Relaxed structures from a DFT study of O on C's site at the single Shockley stacking fault (4,2) on (0001) in SiC (P63mc)

They can include metastable forms and reference structures, such as a clean host or a free molecule. Learned potentials proposed many of the starting structures, and made any amorphous part.

A guest at one site (C143OSi144), relaxed in r2SCAN:
288
Lattice="9.2357 -5.3322 0 0 10.6644 0 -1.5393 -0.8887 30.214" pbc="T T T"
Si 7.696 -2.672 -0.001
Si 3.078 -0.005 -0.001
Si 6.157 -0.006 -0.001
Si 1.539 2.66 -0.001
Si 4.618 2.66 -0.001
Si 7.696 2.66 -0.002
Si 0 5.326 -0.001
Si 3.078 5.326 -0.001
Si 6.156 5.326 -0.001
Si 1.539 7.992 -0.002
Si 4.617 7.993 -0.002
Si -0.001 10.659 -0.001
C 4.616 -2.676 1.891
C 7.695 -2.676 1.893
C -0.001 -0.01 1.892
C 3.079 -0.01 1.892
C 6.158 -0.01 1.893
C 1.539 2.656 1.892
C 4.618 2.656 1.893
C 7.697 2.656 1.891
C 0 5.321 1.892
C 3.078 5.321 1.892
C 6.155 5.322 1.893
C 1.539 7.988 1.892
Si 6.155 -3.565 2.516
Si 1.539 -0.899 2.514
Si 4.618 -0.899 2.515
Si 7.697 -0.901 2.519
Si -0.001 1.767 2.516
Si 3.078 1.767 2.516
Si 6.159 1.767 2.516
Si 1.539 4.432 2.518
Si 4.616 4.432 2.519
Si 7.695 4.433 2.515
Si 0 7.097 2.515
Si 3.078 7.097 2.515
C 6.153 -3.568 4.403
C 1.539 -0.904 4.402
C 4.619 -0.903 4.403
C 7.699 -0.905 4.409
C -0.001 1.763 4.405
C 3.079 1.763 4.405
C 6.16 1.764 4.403
C 1.539 4.427 4.408
C 4.615 4.427 4.409
C 7.695 4.43 4.403
C 0 7.091 4.401
C 3.078 7.091 4.401
Si 7.691 -4.456 5.025
Si 3.08 -1.797 5.022
Si 6.157 -1.792 5.033
Si 1.539 0.874 5.026
Si 4.622 0.876 5.025
Si 7.697 0.871 5.032
Si 0.002 3.538 5.038
Si 3.075 3.538 5.038
Si 6.156 3.54 5.033
Si 1.539 6.204 5.031
Si 4.617 6.204 5.032
Si -0.002 8.867 5.022
C 7.69 -4.456 6.908
C 3.082 -1.805 6.905
C 6.158 -1.794 6.922
C 1.539 0.864 6.916
C 4.624 0.876 6.908
C 7.696 0.866 6.921
C 0.005 3.533 6.933
C 3.073 3.533 6.933
C 6.155 3.539 6.922
C 1.539 6.201 6.919
C 4.618 6.199 6.921
C -0.004 8.86 6.905
Si 4.622 -2.689 7.547
Si -0.018 -0.029 7.517
Si 3.096 -0.029 7.517
Si 7.691 2.643 7.547
Si 1.539 7.979 7.542
Si 7.696 -2.682 7.557
Si 6.153 -0.016 7.556
Si 1.539 2.635 7.569
Si 4.617 2.65 7.557
Si 0.001 5.315 7.558
Si 3.077 5.315 7.558
Si 6.161 5.316 7.556
C 4.628 -2.694 9.437
C -0.027 -0.045 9.39
C 3.105 -0.045 9.39
C 7.686 2.639 9.437
C 1.539 7.98 9.436
C 7.699 -2.677 9.452
C 6.141 -0.011 9.455
C 1.539 2.596 9.503
C 4.615 2.655 9.452
C 0.001 5.314 9.452
C 3.077 5.315 9.452
C 6.173 5.321 9.455
Si 1.539 0.758 9.935
Si 7.722 -4.45 10.084
Si 3.093 -1.813 10.051
Si 6.155 -1.788 10.076
Si 4.592 0.883 10.084
Si 7.683 0.869 10.077
Si -0.003 3.541 10.091
Si 3.081 3.541 10.091
Si 6.158 3.544 10.076
Si 1.539 6.208 10.076
Si 4.631 6.202 10.077
Si -0.015 8.852 10.051
O 1.539 0.347 11.568
C 3.107 -1.828 11.943
C -0.029 8.836 11.943
C 7.81 -4.415 11.98
C 6.15 -1.764 11.963
C 4.503 0.917 11.98
C 7.649 0.894 11.964
C -0.016 3.628 11.965
C 3.094 3.627 11.965
C 6.164 3.568 11.963
C 1.539 6.238 11.964
C 4.664 6.227 11.964
Si 1.539 -1.044 12.513
Si 6.211 -3.539 12.594
Si 4.596 -0.875 12.589
Si 7.673 -0.868 12.595
Si 6.102 1.794 12.594
Si 1.539 4.477 12.59
Si 4.641 4.464 12.595
Si 7.718 4.457 12.589
Si -0.031 7.088 12.587
Si 3.109 7.088 12.587
Si 0.129 1.919 12.692
Si 2.948 1.918 12.692
C 1.539 -0.845 14.4
C 6.165 -3.538 14.482
C 4.612 -0.874 14.477
C 7.689 -0.87 14.485
C 6.148 1.794 14.482
C 1.539 4.458 14.485
C 4.625 4.462 14.485
C 7.701 4.458 14.477
C -0.005 7.121 14.474
C 3.083 7.121 14.474
C -0.012 1.813 14.55
C 3.089 1.813 14.55
Si 4.62 -2.651 15.102
Si 7.686 -2.641 15.129
Si -0.002 0.025 15.098
Si 3.079 0.025 15.098
Si 6.15 0.018 15.108
Si 1.539 2.689 15.147
Si 4.627 2.691 15.129
Si 7.693 2.681 15.102
Si -0.003 5.346 15.11
Si 3.081 5.346 15.11
Si 6.163 5.35 15.108
Si 1.539 8.018 15.078
C 4.618 -2.649 16.992
C 7.69 -2.64 17.013
C 0.005 0.015 16.988
C 3.072 0.015 16.988
C 6.152 0.019 16.996
C 1.539 2.693 17.024
C 4.624 2.692 17.013
C 7.696 2.683 16.992
C -0.002 5.351 16.997
C 3.08 5.351 16.997
C 6.161 5.351 16.996
C 1.539 8.024 16.973
Si 7.699 -4.424 17.626
Si 3.078 -1.76 17.62
Si 6.152 -1.757 17.634
Si 1.539 0.907 17.629
Si 4.614 0.908 17.626
Si 7.693 0.907 17.626
Si -0.004 3.576 17.64
Si 3.082 3.576 17.64
Si 6.162 3.575 17.634
Si 1.539 6.242 17.618
Si 4.62 6.239 17.626
Si 0 8.905 17.62
C 7.698 -4.429 19.52
C 3.077 -1.764 19.516
C 6.153 -1.762 19.526
C 1.539 0.903 19.522
C 4.615 0.903 19.52
C 7.694 0.904 19.52
C -0.002 3.572 19.529
C 3.08 3.572 19.529
C 6.16 3.571 19.526
C 1.539 6.238 19.515
C 4.619 6.236 19.52
C 0.001 8.901 19.516
Si 4.616 -2.652 20.145
Si 7.695 -2.652 20.147
Si 0 0.013 20.144
Si 3.077 0.013 20.144
Si 6.155 0.015 20.146
Si 1.539 2.681 20.147
Si 4.619 2.681 20.147
Si 7.698 2.68 20.145
Si -0.001 5.349 20.145
Si 3.079 5.349 20.145
Si 6.159 5.347 20.146
Si 1.539 8.013 20.142
C 4.616 -2.656 22.033
C 7.695 -2.656 22.033
C 0 0.009 22.032
C 3.078 0.009 22.032
C 6.157 0.011 22.033
C 1.539 2.676 22.034
C 4.618 2.676 22.034
C 7.697 2.676 22.033
C 0 5.344 22.032
C 3.078 5.344 22.032
C 6.157 5.343 22.033
C 1.539 8.009 22.031
Si 6.156 -3.545 22.664
Si 1.539 -0.88 22.663
Si 4.617 -0.879 22.663
Si 7.696 -0.879 22.663
Si -0.001 1.786 22.663
Si 3.079 1.786 22.663
Si 6.158 1.787 22.664
Si 1.539 4.453 22.663
Si 4.617 4.453 22.663
Si 7.696 4.453 22.663
Si 0 7.12 22.664
Si 3.078 7.119 22.664
C 6.156 -3.55 24.557
C 1.539 -0.884 24.557
C 4.618 -0.884 24.557
C 7.696 -0.884 24.556
C -0.001 1.782 24.557
C 3.078 1.782 24.557
C 6.157 1.782 24.557
C 1.539 4.448 24.557
C 4.617 4.449 24.557
C 7.696 4.448 24.557
C 0 7.115 24.557
C 3.078 7.115 24.557
Si 4.617 -2.662 25.181
Si 7.696 -2.662 25.181
Si 0 0.004 25.181
Si 3.078 0.004 25.181
Si 6.157 0.004 25.181
Si 1.539 2.67 25.18
Si 4.618 2.67 25.181
Si 7.696 2.67 25.181
Si 0 5.336 25.181
Si 3.078 5.336 25.181
Si 6.157 5.336 25.181
Si 1.539 8.003 25.181
C 4.617 -2.666 27.069
C 7.696 -2.666 27.069
C 0 0 27.069
C 3.078 0 27.069
C 6.157 0 27.069
C 1.539 2.666 27.068
C 4.617 2.666 27.069
C 7.696 2.666 27.069
C 0 5.332 27.069
C 3.078 5.332 27.069
C 6.157 5.332 27.069
C 1.539 7.998 27.069
Si 7.696 -4.444 27.694
Si 3.078 -1.778 27.695
Si 6.157 -1.778 27.694
Si 1.539 0.888 27.694
Si 4.617 0.888 27.694
Si 7.696 0.888 27.694
Si 0 3.554 27.694
Si 3.078 3.554 27.694
Si 6.157 3.554 27.695
Si 1.539 6.22 27.694
Si 4.617 6.22 27.695
Si 0 8.886 27.695
C 7.696 -4.448 29.582
C 3.078 -1.782 29.582
C 6.157 -1.783 29.582
C 1.539 0.884 29.582
C 4.618 0.884 29.582
C 7.696 0.883 29.582
C 0 3.55 29.582
C 3.078 3.55 29.582
C 6.156 3.55 29.582
C 1.539 6.215 29.582
C 4.617 6.216 29.582
C 0 8.882 29.583

A guest at one site (C143OSi144), relaxed in r2SCAN:
288
Lattice="9.2357 -5.3322 0 0 10.6644 0 -1.5393 -0.8887 30.214" pbc="T T T"
Si 9.226 -5.327 0
Si 4.608 -2.66 0
Si 7.687 -2.661 -0.001
Si 3.069 0.005 0
Si 6.147 0.005 0
Si 9.226 0.005 -0.001
Si 1.53 2.671 0
Si 4.608 2.671 0
Si 7.686 2.671 0
Si 3.069 5.338 0
Si 6.148 5.338 -0.001
Si 1.53 8.003 0
C 4.602 -2.656 1.893
C 7.681 -2.657 1.892
C -0.015 0.008 1.893
C 3.063 0.008 1.893
C 6.14 0.008 1.893
C 1.525 2.675 1.893
C 4.602 2.675 1.893
C 7.679 2.673 1.894
C -0.016 5.34 1.891
C 3.064 5.343 1.894
C 6.142 5.341 1.891
C 1.523 8.007 1.893
Si 6.14 -3.545 2.517
Si 1.524 -0.88 2.519
Si 4.6 -0.879 2.521
Si 7.679 -0.879 2.517
Si -0.016 1.786 2.516
Si 3.063 1.786 2.519
Si 6.138 1.785 2.521
Si 1.524 4.453 2.517
Si 4.603 4.454 2.517
Si 7.68 4.452 2.517
Si -0.017 7.117 2.517
Si 3.062 7.121 2.521
C 6.133 -3.541 4.403
C 1.518 -0.877 4.407
C 4.595 -0.876 4.411
C 7.672 -0.876 4.403
C -0.022 1.79 4.403
C 3.057 1.789 4.407
C 6.13 1.787 4.411
C 1.519 4.456 4.404
C 4.599 4.458 4.403
C 7.675 4.454 4.404
C -0.023 7.118 4.403
C 3.056 7.127 4.411
Si 7.672 -4.43 5.026
Si 3.055 -1.758 5.045
Si 6.134 -1.764 5.034
Si 1.517 0.901 5.032
Si 4.589 0.899 5.045
Si 7.671 0.901 5.033
Si -0.024 3.569 5.026
Si 3.061 3.569 5.028
Si 6.135 3.566 5.033
Si 1.518 6.234 5.033
Si 4.594 6.236 5.033
Si -0.021 8.895 5.028
C 7.663 -4.428 6.909
C 6.129 -1.762 6.922
C 3.05 -1.75 6.942
C 1.505 0.908 6.919
C 4.579 0.899 6.942
C 7.664 0.905 6.92
C -0.031 3.575 6.909
C 3.06 3.57 6.911
C 6.132 3.567 6.921
C 1.515 6.236 6.921
C 4.587 6.24 6.92
C -0.023 8.895 6.911
Si 7.67 -2.651 7.545
Si -0.037 0.009 7.529
Si 1.512 2.693 7.529
Si 6.124 5.346 7.544
Si -0.029 5.354 7.544
Si 4.59 -2.647 7.559
Si 3.025 0.03 7.599
Si 6.126 0.014 7.559
Si 4.593 2.679 7.556
Si 7.674 2.683 7.553
Si 3.052 5.342 7.553
Si 1.515 8.013 7.556
C 7.674 -2.653 9.439
C -0.077 -0.004 9.401
C 1.504 2.734 9.401
C 6.108 5.343 9.431
C -0.034 5.369 9.431
C 4.588 -2.644 9.455
C 6.122 0.015 9.455
C 2.974 0.06 9.536
C 4.595 2.676 9.452
C 7.678 2.688 9.452
C 3.05 5.337 9.452
C 1.519 8.012 9.452
Si 7.642 -4.444 10.046
Si -0.027 3.601 10.046
Si 3.045 -1.753 10.093
Si 6.138 -1.767 10.071
Si 4.579 0.905 10.093
Si 7.672 0.913 10.07
Si 1.326 1.011 10.097
Si 3.052 3.551 10.069
Si 6.136 3.568 10.07
Si 1.517 6.232 10.07
Si 4.584 6.23 10.07
Si -0.01 8.912 10.069
C 7.64 -4.459 11.928
C -0.015 3.611 11.928
C 3.123 -1.834 11.979
C 6.171 -1.786 11.96
C 4.688 0.878 11.979
C 7.722 0.915 11.96
C 3.056 3.474 11.973
C 6.171 3.551 11.96
C 1.549 6.21 11.96
C 4.608 6.185 11.96
C 0.058 8.946 11.973
O 2.025 0.608 12.386
Si -0.029 1.794 12.36
Si 6.146 -3.57 12.584
Si 4.651 -0.908 12.599
Si 7.704 -0.872 12.584
Si 6.202 1.784 12.596
Si 1.534 4.427 12.586
Si 4.623 4.411 12.593
Si 7.708 4.455 12.586
Si 0.03 7.121 12.593
Si 3.095 7.067 12.596
Si 1.652 -0.997 12.698
Si 3.229 1.734 12.698
C 0.059 1.743 14.356
C 6.178 -3.57 14.468
C 1.575 -0.941 14.54
C 4.644 -0.904 14.486
C 7.72 -0.9 14.468
C 3.142 1.772 14.54
C 6.191 1.77 14.487
C 1.558 4.428 14.472
C 4.64 4.425 14.482
C 7.719 4.435 14.472
C 0.026 7.099 14.482
C 3.102 7.083 14.487
Si 7.744 -2.694 15.049
Si 4.643 -2.685 15.108
Si 0.031 -0.01 15.078
Si 3.115 -0.021 15.138
Si 6.186 -0.013 15.108
Si 1.563 2.644 15.078
Si 4.666 2.662 15.141
Si 7.726 2.659 15.109
Si 0.021 5.317 15.1
Si 3.099 5.309 15.109
Si 6.181 5.321 15.1
Si 1.566 7.958 15.141
C 4.642 -2.683 16.993
C 7.73 -2.686 16.958
C 0.025 -0.008 16.976
C 3.107 -0.017 17.013
C 6.183 -0.013 16.993
C 1.558 2.648 16.976
C 4.652 2.656 17.015
C 7.723 2.657 16.995
C 0.022 5.318 16.989
C 3.099 5.313 16.995
C 6.18 5.319 16.99
C 1.565 7.974 17.015
Si 7.722 -4.455 17.612
Si 3.104 -1.795 17.636
Si 6.188 -1.795 17.61
Si 1.56 0.877 17.621
Si 4.646 0.875 17.636
Si 7.721 0.877 17.624
Si 0.022 3.538 17.612
Si 3.098 3.537 17.623
Si 6.186 3.547 17.634
Si 1.56 6.199 17.634
Si 4.64 6.205 17.624
Si 0.025 8.878 17.623
C 7.715 -4.453 19.51
C 3.098 -1.79 19.524
C 6.179 -1.79 19.509
C 1.557 0.878 19.516
C 4.638 0.877 19.524
C 7.715 0.88 19.518
C 0.017 3.543 19.51
C 3.094 3.542 19.517
C 6.178 3.547 19.524
C 1.556 6.207 19.524
C 4.635 6.208 19.518
C 0.019 8.88 19.517
Si 4.638 -2.678 20.141
Si 7.715 -2.677 20.138
Si 0.016 -0.008 20.141
Si 3.095 -0.01 20.144
Si 6.177 -0.012 20.141
Si 1.554 2.655 20.141
Si 4.635 2.657 20.144
Si 7.715 2.658 20.144
Si 0.016 5.32 20.143
Si 3.095 5.32 20.144
Si 6.176 5.324 20.143
Si 1.556 7.987 20.144
C 4.631 -2.673 22.029
C 7.708 -2.673 22.027
C 0.011 -0.006 22.029
C 3.089 -0.007 22.03
C 6.17 -0.009 22.029
C 1.55 2.659 22.029
C 4.629 2.66 22.03
C 7.709 2.659 22.03
C 0.011 5.324 22.03
C 3.091 5.324 22.03
C 6.17 5.326 22.03
C 1.55 7.991 22.03
Si 6.169 -3.561 22.662
Si 1.549 -0.895 22.662
Si 4.629 -0.895 22.661
Si 7.707 -0.896 22.662
Si 0.01 1.771 22.661
Si 3.089 1.772 22.662
Si 6.168 1.77 22.661
Si 1.55 4.437 22.662
Si 4.629 4.438 22.662
Si 7.707 4.437 22.662
Si 0.011 7.102 22.662
Si 3.09 7.103 22.661
C 6.162 -3.558 24.555
C 1.544 -0.892 24.555
C 4.622 -0.892 24.554
C 7.701 -0.892 24.555
C 0.005 1.774 24.555
C 3.083 1.775 24.555
C 6.162 1.774 24.554
C 1.544 4.44 24.555
C 4.623 4.441 24.555
C 7.701 4.44 24.555
C 0.005 7.106 24.555
C 3.084 7.107 24.554
Si 4.622 -2.668 25.18
Si 7.7 -2.669 25.181
Si 0.004 -0.002 25.18
Si 3.082 -0.002 25.18
Si 6.161 -0.003 25.18
Si 1.543 2.664 25.18
Si 4.622 2.664 25.18
Si 7.7 2.663 25.18
Si 0.004 5.329 25.18
Si 3.082 5.33 25.18
Si 6.161 5.33 25.18
Si 1.543 7.996 25.18
C 4.616 -2.665 27.067
C 7.694 -2.665 27.068
C -0.002 0.001 27.068
C 3.077 0.001 27.067
C 6.155 0.001 27.067
C 1.537 2.667 27.068
C 4.616 2.667 27.068
C 7.694 2.667 27.067
C -0.002 5.333 27.068
C 3.076 5.333 27.067
C 6.155 5.333 27.068
C 1.537 7.999 27.067
Si 7.693 -4.442 27.695
Si 3.075 -1.776 27.694
Si 6.154 -1.776 27.695
Si 1.536 0.89 27.695
Si 4.615 0.89 27.694
Si 7.693 0.89 27.695
Si -0.003 3.556 27.695
Si 3.075 3.556 27.695
Si 6.154 3.556 27.695
Si 1.536 6.222 27.695
Si 4.615 6.222 27.694
Si -0.003 8.888 27.694
C 7.688 -4.439 29.582
C 3.07 -1.773 29.582
C 6.148 -1.773 29.582
C 1.531 0.893 29.582
C 4.609 0.893 29.582
C 7.688 0.893 29.582
C -0.008 3.559 29.582
C 3.07 3.56 29.582
C 6.149 3.559 29.582
C 1.531 6.226 29.582
C 4.609 6.226 29.582
C -0.008 8.891 29.582

A guest at one site (C143OSi144), relaxed in r2SCAN:
288
Lattice="9.2357 -5.3322 0 0 10.6644 0 -1.5393 -0.8887 30.214" pbc="T T T"
Si 4.612 -2.66 0.001
Si 7.705 -2.664 0
Si 7.688 2.668 0
Si 0.003 5.324 0.001
Si 6.155 5.324 0
Si 1.546 8.005 0
Si 3.08 -0.06 0.053
Si 1.488 2.697 0.053
Si 4.668 2.695 0.055
C 4.619 -2.664 1.895
C 7.698 -2.668 1.895
C 0 0 1.894
C 3.079 0 1.915
C 6.158 0 1.894
C 1.539 2.666 1.915
C 4.618 2.666 1.915
C 7.695 2.664 1.895
C 0.003 5.332 1.895
C 3.079 5.333 1.894
C 6.155 5.332 1.895
C 1.538 8 1.895
Si 6.157 -3.555 2.521
Si 1.533 -0.893 2.531
Si 4.625 -0.893 2.531
Si 7.699 -0.89 2.521
Si -0.007 1.774 2.531
Si 3.079 1.777 2.546
Si 6.164 1.774 2.532
Si 7.695 4.442 2.521
Si 1.539 4.451 2.531
Si 4.618 4.452 2.532
Si 0 7.11 2.521
Si 3.079 7.112 2.521
C 6.158 -3.555 4.41
C 1.538 -0.888 4.414
C 4.62 -0.888 4.414
C 7.698 -0.889 4.409
C 0 1.776 4.414
C 3.079 1.778 4.424
C 6.158 1.776 4.414
C 1.541 4.445 4.414
C 4.617 4.445 4.415
C 7.696 4.443 4.409
C 0 7.11 4.41
C 3.079 7.111 4.409
Si 7.695 -4.445 5.04
Si 3.079 -1.777 5.039
Si 6.159 -1.778 5.039
Si 1.537 0.888 5.045
Si 4.621 0.888 5.045
Si 7.698 0.888 5.04
Si 0 3.555 5.039
Si 3.079 3.558 5.045
Si 6.158 3.555 5.039
Si 1.54 6.223 5.039
Si 4.618 6.223 5.04
Si -0.002 8.887 5.04
C 7.696 -4.444 6.925
C 3.079 -1.777 6.925
C 6.158 -1.778 6.925
C 1.539 0.888 6.928
C 4.619 0.888 6.928
C 7.697 0.888 6.925
C 0.001 3.555 6.925
C 3.079 3.556 6.928
C 6.157 3.555 6.925
C 1.54 6.222 6.925
C 4.618 6.222 6.925
C 0 8.887 6.925
Si 4.619 -2.665 7.557
Si 7.697 -2.666 7.557
Si -0.001 0 7.558
Si 3.079 0 7.558
Si 6.159 0 7.558
Si 1.54 2.666 7.558
Si 4.618 2.666 7.558
Si 7.697 2.666 7.557
Si 0.001 5.332 7.557
Si 3.079 5.334 7.558
Si 6.157 5.333 7.557
Si 1.539 7.999 7.557
C 4.618 -2.666 9.448
C 7.697 -2.666 9.448
C 0 0 9.449
C 3.079 0 9.449
C 6.158 0 9.449
C 1.54 2.666 9.449
C 4.618 2.666 9.449
C 7.697 2.666 9.448
C 0.001 5.332 9.448
C 3.079 5.333 9.449
C 6.157 5.332 9.448
C 1.54 7.999 9.448
Si 7.697 -4.443 10.074
Si 3.079 -1.777 10.074
Si 6.158 -1.777 10.074
Si 1.539 0.889 10.074
Si 4.618 0.889 10.074
Si 7.697 0.889 10.074
Si 0 3.555 10.074
Si 3.079 3.555 10.074
Si 6.158 3.555 10.074
Si 1.54 6.221 10.074
Si 4.618 6.221 10.074
Si 0 8.887 10.074
C 7.697 -4.443 11.96
C 3.079 -1.777 11.96
C 6.157 -1.777 11.96
C 1.54 0.889 11.96
C 4.618 0.889 11.96
C 7.697 0.889 11.96
C 0 3.555 11.96
C 3.079 3.555 11.96
C 6.158 3.555 11.96
C 1.54 6.221 11.96
C 4.618 6.221 11.96
C 0 8.887 11.96
Si 6.157 -3.555 12.587
Si 1.54 -0.889 12.587
Si 4.618 -0.889 12.587
Si 7.697 -0.889 12.587
Si 0 1.778 12.587
Si 3.079 1.778 12.587
Si 6.158 1.778 12.587
Si 1.54 4.444 12.587
Si 4.618 4.444 12.587
Si 7.697 4.444 12.587
Si 0 7.11 12.587
Si 3.079 7.11 12.587
C 6.157 -3.555 14.473
C 1.54 -0.889 14.473
C 4.618 -0.888 14.473
C 7.697 -0.888 14.473
C 0 1.778 14.473
C 3.079 1.778 14.473
C 6.158 1.778 14.473
C 1.54 4.444 14.473
C 4.618 4.444 14.473
C 7.697 4.444 14.473
C 0 7.11 14.473
C 3.079 7.11 14.473
Si 4.618 -2.666 15.1
Si 7.697 -2.666 15.1
Si 0 0 15.1
Si 3.079 0 15.1
Si 6.157 0 15.1
Si 1.54 2.666 15.1
Si 4.618 2.666 15.1
Si 7.697 2.666 15.1
Si 0 5.332 15.1
Si 3.079 5.332 15.1
Si 6.158 5.332 15.1
Si 1.54 7.998 15.1
C 4.618 -2.666 16.985
C 7.697 -2.666 16.985
C 0 0 16.986
C 3.079 0 16.986
C 6.157 0 16.985
C 1.54 2.666 16.986
C 4.618 2.666 16.985
C 7.697 2.666 16.985
C 0 5.332 16.985
C 3.079 5.332 16.985
C 6.158 5.332 16.985
C 1.54 7.998 16.985
Si 7.697 -4.443 17.617
Si 3.079 -1.777 17.617
Si 6.157 -1.777 17.617
Si 1.54 0.889 17.618
Si 4.618 0.889 17.617
Si 7.697 0.889 17.616
Si 0 3.555 17.617
Si 3.079 3.555 17.617
Si 6.158 3.555 17.617
Si 1.54 6.221 17.617
Si 4.618 6.221 17.616
Si 0 8.887 17.617
C 7.696 -4.443 19.509
C 3.079 -1.778 19.509
C 6.156 -1.777 19.508
C 1.54 0.889 19.509
C 4.618 0.889 19.509
C 7.697 0.889 19.507
C 0 3.555 19.509
C 3.079 3.555 19.509
C 6.158 3.555 19.508
C 1.54 6.22 19.508
C 4.618 6.221 19.507
C 0 8.887 19.509
Si 4.618 -2.667 20.134
Si 7.695 -2.665 20.133
Si 0 0 20.134
Si 3.079 0 20.134
Si 6.158 0.001 20.133
Si 1.54 2.667 20.134
Si 4.619 2.667 20.133
Si 7.697 2.665 20.133
Si -0.001 5.333 20.134
Si 3.08 5.333 20.133
Si 6.157 5.333 20.133
Si 1.54 7.997 20.133
C 4.618 -2.668 22.019
C 7.694 -2.665 22.017
C -0.001 -0.001 22.019
C 3.08 -0.001 22.019
C 6.159 0.001 22.019
C 1.54 2.668 22.019
C 4.62 2.668 22.017
C 7.697 2.664 22.019
C -0.001 5.333 22.019
C 3.08 5.333 22.019
C 6.156 5.333 22.019
C 1.54 7.996 22.017
Si 1.54 -0.892 22.648
Si 4.622 -0.891 22.65
Si -0.003 1.779 22.648
Si 3.082 1.779 22.648
Si 1.54 4.449 22.65
Si 7.693 4.441 22.649
Si 6.158 -3.554 22.654
Si 7.697 -0.889 22.654
Si 6.157 1.778 22.653
Si 4.618 4.444 22.653
Si 0.001 7.11 22.654
Si 3.079 7.11 22.654
C 6.158 -3.555 24.549
C 1.54 -0.898 24.536
C 4.625 -0.892 24.536
C 7.697 -0.889 24.549
C -0.008 1.782 24.536
C 3.087 1.782 24.536
C 6.157 1.777 24.549
C 4.618 4.444 24.549
C 7.69 4.44 24.536
C 1.539 4.451 24.536
C 0 7.11 24.549
C 3.079 7.11 24.549
Si 4.618 -2.665 25.171
Si 7.697 -2.666 25.171
Si 0.005 0.003 25.152
Si 3.074 0.003 25.153
Si 6.157 0 25.171
Si 1.54 2.661 25.153
Si 4.619 2.667 25.171
Si 7.697 2.667 25.171
Si 0.001 5.332 25.171
Si 3.078 5.332 25.171
Si 6.158 5.332 25.171
Si 1.54 7.998 25.171
C -0.034 -0.02 27.037
C 3.112 -0.019 27.037
C 1.54 2.704 27.037
C 4.619 -2.667 27.065
C 7.701 -2.668 27.068
C 6.159 0 27.065
C 4.614 2.664 27.068
C 7.696 2.665 27.065
C 0 5.334 27.065
C 3.079 5.333 27.065
C 6.156 5.332 27.065
C 1.54 8.003 27.068
Si 1.538 0.888 27.324
Si 7.696 -4.45 27.687
Si 3.086 -1.774 27.687
Si 6.154 -1.776 27.688
Si 4.618 0.882 27.687
Si 7.697 0.889 27.683
Si 0.007 3.559 27.687
Si 3.073 3.559 27.687
Si 6.16 3.556 27.688
Si 1.539 6.217 27.688
Si 4.618 6.221 27.683
Si -0.006 8.89 27.687
C 7.724 -4.446 29.583
C 3.068 -1.753 29.583
C 6.158 -1.777 29.581
C 4.59 0.887 29.583
C 7.696 0.889 29.58
C 0.015 3.533 29.583
C 3.063 3.532 29.583
C 6.157 3.555 29.581
C 1.54 6.221 29.581
C 4.618 6.221 29.58
C 0.012 8.912 29.583
O 1.541 0.89 29.867
Si 4.621 -0.89 30.209
Si 1.54 4.446 30.209
Si 7.694 4.442 30.21
